Relaxed structures from a DFT study of Ni on Ga's site in Ga2O3 (C2/m)

They can include metastable forms and reference structures, such as a clean host or a free molecule. Learned potentials proposed many of the starting structures, and made any amorphous part.

A periodic cell (Ga67NiO102, charge -1, net moment 2 μB), relaxed in HSE06:
170
Lattice="-3.3507 -4.5598 -11.2842 -1.3888 -12.1593 5.641 -10.8679 6.0797 -5.6454" pbc="T T T"
Ga -13.517 1.519 -15.267
O -13.066 -4.56 -13.497
O -13.066 -1.522 -13.494
O -13.066 1.517 -13.491
Ga -10.182 -3.04 -12.949
Ga -10.181 0.002 -12.949
O -9.189 -4.557 -12.664
O -9.197 -1.521 -12.657
Ga -13.404 -6.082 -12.338
Ga -13.417 -3.041 -12.336
Ga -13.416 -0.003 -12.334
O -11.519 -6.08 -11.659
O -11.526 -3.039 -11.655
O -11.525 -0.005 -11.651
O -5.385 -4.556 -11.649
O -13.564 -7.601 -10.932
O -7.44 -6.075 -10.923
O -13.574 -4.557 -10.931
O -7.442 -3.041 -10.917
O -13.577 -1.52 -10.926
Ga -11.683 -10.641 -10.243
Ga -11.673 -7.6 -10.235
Ga -5.555 -6.077 -10.232
Ga -11.684 -4.559 -10.247
Ga -5.544 -3.033 -10.242
Ga -11.687 -1.519 -10.245
Ga -11.684 1.521 -10.244
O -9.764 -7.599 -9.921
O -3.637 -6.079 -9.918
O -9.777 -4.559 -9.933
O -9.776 -1.523 -9.915
O -9.78 1.513 -9.906
Ga -8.777 -9.121 -9.597
Ga -8.778 -6.077 -9.6
Ga -8.788 -3.045 -9.619
Ga -8.783 -0.003 -9.627
O -12.029 -12.163 -9.083
O -12.04 -9.128 -9.095
O -5.878 -7.598 -9.08
O -12.04 -6.071 -9.096
O -5.868 -4.548 -9.087
O -12.03 -3.037 -9.086
O -5.881 -1.517 -9.08
O -12.031 0 -9.085
O -12.024 3.042 -9.083
O -8.26 -9.186 -7.872
O -8.26 -6.013 -7.874
O -8.331 -12.169 -7.842
O -8.33 -3.029 -7.848
O -8.331 -0.001 -7.849
Ga -5.435 -13.68 -7.305
Ga -5.443 -10.64 -7.305
Ga -11.566 -9.112 -7.315
Ga -5.466 -7.599 -7.291
Ga -11.565 -6.087 -7.317
Ga -5.44 -4.559 -7.306
Ga -11.567 -3.042 -7.312
Ga -5.43 -1.518 -7.305
Ga -11.571 0 -7.311
Ga -11.568 3.039 -7.309
O -10.62 -7.599 -7.051
O -4.446 -12.161 -7.02
O -10.588 -10.641 -7.02
O -4.453 -9.119 -7.025
O -4.452 -6.08 -7.024
O -10.586 -4.558 -7.024
O -4.443 -3.038 -7.018
O -10.584 -1.518 -7.021
O -10.583 1.518 -7.018
O -10.581 4.558 -7.017
Ga -8.671 -13.674 -6.68
Ga -8.663 -10.614 -6.695
Ni -8.653 -7.599 -6.655
Ga -8.66 -4.584 -6.699
Ga -2.536 -3.042 -6.686
Ga -8.668 -1.524 -6.689
Ga -8.669 1.518 -6.693
O -6.772 -13.687 -6.005
O -6.76 -10.667 -5.995
O -12.913 -9.129 -6.006
O -12.911 -6.07 -6.005
O -6.758 -4.532 -5.998
O -6.771 -1.508 -6.009
O -6.776 1.52 -6.007
O -6.719 -7.6 -5.941
O -8.829 -12.179 -5.277
O -8.815 -9.198 -5.251
O -8.814 -6.002 -5.253
O -2.707 -4.561 -5.278
O -8.826 -3.021 -5.284
O -2.697 -1.517 -5.277
O -8.83 0.003 -5.283
O -8.832 3.036 -5.281
Ga -6.936 -12.151 -4.599
Ga -6.95 -9.109 -4.605
Ga -13.057 -7.6 -4.606
Ga -6.951 -6.088 -4.606
Ga -6.937 -3.045 -4.603
Ga -6.938 -0.002 -4.602
Ga -6.944 3.04 -4.599
O -5.017 -15.197 -4.273
O -5.018 -12.165 -4.266
O -5.028 -9.124 -4.252
O -11.149 -7.602 -4.272
O -5.029 -6.072 -4.253
O -11.165 -4.558 -4.268
O -5.021 -3.029 -4.268
O -11.155 -1.524 -4.278
O -5.025 0.006 -4.267
O -11.157 1.518 -4.28
Ga -4.028 -13.68 -3.979
Ga -4.04 -10.64 -3.977
Ga -10.161 -9.129 -3.993
Ga -4.052 -7.597 -3.979
Ga -10.158 -6.076 -3.995
Ga -4.045 -4.554 -3.975
Ga -10.165 -3.044 -3.992
Ga -4.034 -1.513 -3.976
Ga -10.173 -0.002 -3.987
Ga -10.175 3.038 -3.983
O -7.261 -10.644 -3.43
O -7.299 -7.599 -3.421
O -7.262 -4.552 -3.433
O -7.276 -1.518 -3.442
O -7.282 1.518 -3.442
O -3.579 -13.68 -2.202
O -3.585 -10.638 -2.2
O -9.726 -9.124 -2.207
O -3.588 -7.596 -2.202
O -9.723 -6.081 -2.209
O -3.583 -4.553 -2.201
O -9.714 -3.041 -2.214
O -3.582 -1.515 -2.201
O -3.589 1.522 -2.198
Ga -6.817 -10.639 -1.66
Ga -6.825 -7.598 -1.659
Ga -6.818 -4.557 -1.662
Ga -6.823 -1.519 -1.666
O -5.83 -12.159 -1.364
O -5.837 -9.116 -1.359
O -5.835 -6.079 -1.368
O -11.965 -4.56 -1.377
O -5.833 -3.035 -1.373
Ga -10.057 -7.601 -1.057
Ga -10.051 -4.561 -1.055
Ga -3.92 -12.159 -1.042
Ga -3.927 -9.115 -1.043
Ga -3.927 -6.074 -1.041
Ga -3.926 -3.035 -1.036
Ga -3.927 0.001 -1.038
O -2.04 -9.115 -0.364
O -8.171 -7.604 -0.365
O -2.04 -6.08 -0.365
O -8.166 -4.56 -0.372
O -2.036 -3.037 -0.362
O -4.091 -10.633 0.369
O -4.091 -7.597 0.369
O -10.22 -6.085 0.355
O -4.09 -4.558 0.363
Ga -2.201 -10.642 1.045
Ga -2.2 -7.603 1.044
Ga -2.207 -4.559 1.053
O -6.422 -9.115 1.375
O -6.426 -6.08 1.357
Ga -5.431 -10.632 1.668
Ga -5.434 -7.592 1.67
O -2.542 -12.163 2.204
O -2.543 -9.121 2.205
O -2.522 -6.088 2.199
Ga -2.085 -12.16 3.977

A periodic cell (Ga67NiO102, charge +1), relaxed in HSE06:
170
Lattice="-3.3507 -4.5598 -11.2842 -1.3888 -12.1593 5.641 -10.8679 6.0797 -5.6454" pbc="T T T"
Ga -13.527 1.519 -15.271
O -13.075 -4.554 -13.486
O -13.067 -1.52 -13.492
O -13.077 1.515 -13.495
Ga -10.172 -3.034 -12.947
Ga -10.169 0.003 -12.949
O -9.178 -1.514 -12.66
O -9.192 -4.558 -12.645
Ga -13.409 -6.074 -12.329
Ga -13.406 -3.036 -12.33
Ga -13.407 -0.003 -12.336
O -11.51 0.005 -11.653
O -11.519 -6.075 -11.639
O -5.394 -4.565 -11.65
O -11.508 -3.042 -11.643
O -13.575 -7.596 -10.917
O -7.448 -6.087 -10.914
O -13.567 -4.557 -10.92
O -7.438 -3.038 -10.928
O -13.56 -1.519 -10.925
Ga -5.553 -6.08 -10.256
Ga -11.673 -10.63 -10.235
Ga -11.693 -7.596 -10.238
Ga -11.672 -4.563 -10.234
Ga -5.562 -3.046 -10.236
Ga -11.669 -1.523 -10.242
Ga -11.674 1.516 -10.248
O -9.779 -7.599 -9.918
O -3.646 -6.082 -9.913
O -9.75 -4.579 -9.869
O -9.756 -1.524 -9.913
O -9.749 1.527 -9.931
Ga -8.777 -9.09 -9.611
Ga -8.778 -6.108 -9.608
Ga -8.77 -3.045 -9.624
Ga -8.776 -0.001 -9.62
O -12.009 -12.149 -9.083
O -12.003 -9.109 -9.065
O -5.913 -7.602 -9.106
O -12.003 -6.086 -9.063
O -5.917 -4.572 -9.076
O -12.007 -3.044 -9.08
O -5.904 -1.523 -9.08
O -12.004 -0.001 -9.085
O -12.015 3.034 -9.091
O -8.308 -12.142 -7.854
O -8.346 -9.019 -7.785
O -8.347 -6.178 -7.782
O -8.31 -3.055 -7.847
O -8.318 0 -7.847
Ga -5.438 -13.678 -7.307
Ga -5.436 -10.635 -7.308
Ga -11.529 -9.118 -7.298
Ga -5.456 -7.601 -7.347
Ga -11.53 -6.078 -7.297
Ga -5.438 -4.565 -7.306
Ga -11.558 -3.039 -7.305
Ga -5.44 -1.524 -7.304
Ga -11.556 0 -7.307
Ga -11.563 3.04 -7.314
O -4.456 -12.154 -7.01
O -10.554 -10.64 -7.014
O -4.467 -9.105 -7.008
O -10.488 -7.598 -7.003
O -4.469 -6.095 -7.007
O -10.555 -4.557 -7.009
O -4.457 -3.046 -7.012
O -10.568 -1.521 -7.014
O -10.57 1.523 -7.022
O -10.574 4.561 -7.025
Ga -8.659 -13.68 -6.702
Ga -8.66 -10.649 -6.688
Ga -8.662 -4.549 -6.683
Ga -2.536 -3.042 -6.698
Ga -8.66 -1.518 -6.691
Ga -8.662 1.523 -6.689
Ni -8.663 -7.599 -6.6
O -6.865 -7.598 -6.066
O -6.782 -13.672 -6.01
O -6.792 -10.61 -6.01
O -12.889 -9.111 -6.023
O -12.889 -6.093 -6.021
O -6.792 -4.589 -6.005
O -6.782 -1.529 -6.002
O -6.779 1.524 -6.007
O -8.826 -12.137 -5.284
O -8.837 -9.025 -5.325
O -8.838 -6.173 -5.323
O -2.696 -4.56 -5.284
O -8.828 -3.061 -5.275
O -2.704 -1.524 -5.285
O -8.827 -0.001 -5.279
O -8.826 3.047 -5.284
Ga -6.948 -12.168 -4.595
Ga -6.927 -9.13 -4.587
Ga -13.086 -7.601 -4.605
Ga -6.925 -6.067 -4.585
Ga -6.945 -3.031 -4.588
Ga -6.943 0.005 -4.592
Ga -6.935 3.045 -4.596
O -5.042 -15.203 -4.273
O -5.043 -12.152 -4.274
O -5.03 -9.112 -4.289
O -11.173 -7.6 -4.286
O -5.027 -6.086 -4.286
O -11.142 -4.567 -4.287
O -5.037 -3.048 -4.271
O -11.158 -1.519 -4.27
O -5.031 0 -4.275
O -11.16 1.521 -4.273
Ga -4.059 -13.678 -3.985
Ga -4.043 -10.639 -3.985
Ga -10.189 -9.104 -3.975
Ga -4.028 -7.6 -3.982
Ga -10.192 -6.095 -3.974
Ga -4.036 -4.561 -3.985
Ga -10.172 -3.038 -3.974
Ga -4.049 -1.523 -3.985
Ga -10.169 0.002 -3.981
Ga -10.169 3.04 -3.985
O -7.265 -7.598 -3.459
O -7.31 -10.63 -3.449
O -7.307 -4.569 -3.443
O -7.286 -1.517 -3.433
O -7.278 1.527 -3.438
O -3.599 -13.681 -2.212
O -3.587 -10.639 -2.213
O -9.701 -9.112 -2.215
O -3.584 -7.601 -2.208
O -9.706 -6.082 -2.213
O -3.593 -4.566 -2.207
O -9.716 -3.038 -2.2
O -3.595 -1.522 -2.207
O -3.583 1.52 -2.213
Ga -6.834 -10.641 -1.668
Ga -6.826 -7.602 -1.669
Ga -6.835 -4.562 -1.661
Ga -6.828 -1.518 -1.656
O -5.844 -12.159 -1.386
O -5.839 -9.123 -1.391
O -5.844 -6.081 -1.376
O -11.968 -4.56 -1.38
O -5.846 -3.044 -1.379
Ga -3.926 -12.16 -1.059
Ga -3.924 -9.124 -1.052
Ga -3.932 -3.043 -1.052
Ga -3.93 0.001 -1.053
Ga -10.053 -7.597 -1.04
Ga -3.929 -6.084 -1.049
Ga -10.059 -4.559 -1.045
O -2.033 -9.126 -0.366
O -8.159 -7.591 -0.364
O -2.036 -6.079 -0.366
O -8.17 -4.561 -0.357
O -2.041 -3.042 -0.376
O -4.084 -10.647 0.352
O -4.086 -7.601 0.353
O -10.216 -6.074 0.362
O -4.095 -4.559 0.369
Ga -2.199 -10.64 1.039
Ga -2.201 -7.599 1.045
Ga -2.198 -4.564 1.028
O -6.409 -9.114 1.365
O -6.399 -6.058 1.408
Ga -5.428 -10.641 1.651
Ga -5.422 -7.595 1.654
O -2.538 -12.158 2.197
O -2.535 -9.122 2.199
O -2.56 -6.073 2.205
Ga -2.09 -12.16 3.976

A periodic cell (Ga67NiO102, net moment 1 μB), relaxed in HSE06:
170
Lattice="-3.3507 -4.5598 -11.2842 -1.3888 -12.1593 5.641 -10.8679 6.0797 -5.6454" pbc="T T T"
Ga -13.523 1.516 -15.272
O -13.077 -4.556 -13.49
O -13.074 -1.521 -13.492
O -13.077 1.511 -13.494
Ga -10.179 -3.036 -12.943
Ga -10.178 0.004 -12.942
O -9.189 -4.556 -12.664
O -9.189 -1.516 -12.656
Ga -13.405 -6.08 -12.335
Ga -13.42 -3.037 -12.332
Ga -13.421 -0.006 -12.335
O -11.52 -6.074 -11.651
O -5.385 -4.559 -11.658
O -11.525 -3.035 -11.651
O -11.526 -0.001 -11.651
O -13.562 -7.598 -10.925
O -7.441 -6.074 -10.937
O -13.574 -4.556 -10.923
O -7.437 -3.039 -10.928
O -13.578 -1.52 -10.924
Ga -5.555 -6.077 -10.252
Ga -11.669 -10.629 -10.233
Ga -11.673 -7.592 -10.24
Ga -11.683 -4.555 -10.24
Ga -5.548 -3.041 -10.244
Ga -11.687 -1.52 -10.242
Ga -11.686 1.513 -10.243
O -9.763 -7.581 -9.924
O -3.643 -6.083 -9.919
O -9.773 -4.549 -9.926
O -9.776 -1.518 -9.915
O -9.782 1.507 -9.903
Ga -8.774 -9.084 -9.587
Ga -8.772 -6.063 -9.619
Ga -8.781 -3.034 -9.633
Ga -8.782 -0.005 -9.618
O -12.012 -12.15 -9.079
O -12.001 -9.106 -9.07
O -5.903 -7.601 -9.103
O -12.008 -6.079 -9.074
O -5.881 -4.559 -9.09
O -12.028 -3.037 -9.082
O -5.884 -1.527 -9.078
O -12.034 -0.002 -9.081
O -12.022 3.037 -9.088
O -8.278 -6.031 -7.873
O -8.313 -3.018 -7.861
O -8.321 -12.14 -7.836
O -8.336 -9.064 -7.791
O -8.324 0.005 -7.843
Ga -5.441 -10.641 -7.301
Ga -11.523 -9.108 -7.297
Ga -5.481 -7.602 -7.329
Ga -11.518 -6.078 -7.306
Ga -5.442 -4.565 -7.311
Ga -11.563 -3.035 -7.31
Ga -5.431 -1.526 -7.303
Ga -11.567 0.003 -7.309
Ga -11.565 3.041 -7.313
O -4.448 -12.16 -7.017
O -10.571 -10.643 -7.003
O -4.473 -9.108 -7.014
O -10.499 -7.594 -7.021
O -4.474 -6.097 -7.013
O -10.561 -4.545 -7.019
O -4.448 -3.049 -7.014
O -10.577 -1.515 -7.017
O -10.578 1.521 -7.015
O -10.574 4.559 -7.022
Ga -8.664 -13.673 -6.689
Ga -8.668 -10.626 -6.653
Ga -8.645 -4.556 -6.734
Ga -2.531 -3.043 -6.697
Ga -8.663 -1.516 -6.69
Ga -8.665 1.52 -6.68
Ni -8.654 -7.59 -6.621
O -6.773 -13.682 -6.008
O -6.773 -10.648 -5.996
O -12.891 -9.115 -6.021
O -6.853 -7.607 -6.043
O -12.882 -6.089 -6.023
O -6.776 -4.557 -6.001
O -6.774 -1.517 -6.005
O -6.774 1.521 -5.996
O -8.827 -12.173 -5.27
O -8.828 -6.13 -5.319
O -2.704 -4.561 -5.282
O -8.825 -3.043 -5.289
O -2.693 -1.523 -5.285
O -8.829 0.002 -5.277
O -8.826 3.043 -5.273
O -8.826 -9.186 -5.23
Ga -6.938 -12.169 -4.592
Ga -6.965 -9.143 -4.575
Ga -13.066 -7.606 -4.608
Ga -6.948 -6.076 -4.6
Ga -6.944 -3.037 -4.601
Ga -6.938 0.004 -4.593
Ga -6.936 3.045 -4.59
O -5.024 -15.2 -4.28
O -5.026 -12.163 -4.274
O -5.045 -9.115 -4.279
O -11.155 -7.617 -4.28
O -5.04 -6.083 -4.282
O -11.141 -4.573 -4.284
O -5.032 -3.039 -4.271
O -11.157 -1.526 -4.274
O -5.025 0.005 -4.271
O -11.162 1.516 -4.275
Ga -4.037 -13.681 -3.986
Ga -4.052 -10.636 -3.984
Ga -10.178 -9.139 -3.965
Ga -4.05 -7.601 -3.979
Ga -10.167 -6.102 -3.993
Ga -4.047 -4.561 -3.983
Ga -10.164 -3.046 -3.989
Ga -4.039 -1.518 -3.989
Ga -10.173 -0.003 -3.983
Ga -10.175 3.037 -3.983
O -7.269 -10.66 -3.419
O -7.277 -7.599 -3.444
O -7.299 -4.565 -3.443
O -7.284 -1.518 -3.439
O -7.279 1.525 -3.435
O -3.585 -13.684 -2.211
O -3.591 -10.637 -2.21
O -9.712 -9.121 -2.194
O -3.596 -7.599 -2.204
O -9.708 -6.085 -2.216
O -3.598 -4.563 -2.205
O -9.712 -3.041 -2.211
O -3.585 -1.519 -2.214
O -3.582 1.527 -2.208
Ga -6.826 -7.604 -1.664
Ga -6.828 -4.561 -1.666
Ga -6.826 -1.517 -1.664
Ga -6.817 -10.651 -1.647
O -5.828 -12.169 -1.365
O -5.838 -9.122 -1.371
O -5.844 -6.081 -1.373
O -11.959 -4.562 -1.383
O -5.842 -3.041 -1.384
Ga -3.912 -12.163 -1.056
Ga -10.049 -4.561 -1.054
Ga -3.926 0.002 -1.055
Ga -3.925 -9.121 -1.046
Ga -10.051 -7.598 -1.042
Ga -3.934 -6.079 -1.04
Ga -3.931 -3.036 -1.049
O -2.035 -9.121 -0.365
O -8.16 -7.595 -0.359
O -2.042 -6.08 -0.363
O -8.165 -4.56 -0.363
O -2.041 -3.042 -0.374
O -4.08 -10.645 0.358
O -4.089 -7.6 0.366
O -10.211 -6.077 0.361
O -4.097 -4.557 0.373
Ga -2.19 -10.644 1.038
Ga -2.202 -7.601 1.048
Ga -2.204 -4.564 1.036
O -6.409 -9.109 1.375
O -6.403 -6.054 1.397
Ga -5.424 -10.633 1.658
Ga -5.426 -7.584 1.672
O -2.531 -12.163 2.194
O -2.533 -9.126 2.201
O -2.549 -6.08 2.207
Ga -2.082 -12.16 3.972
Ga -2.082 -9.122 3.978
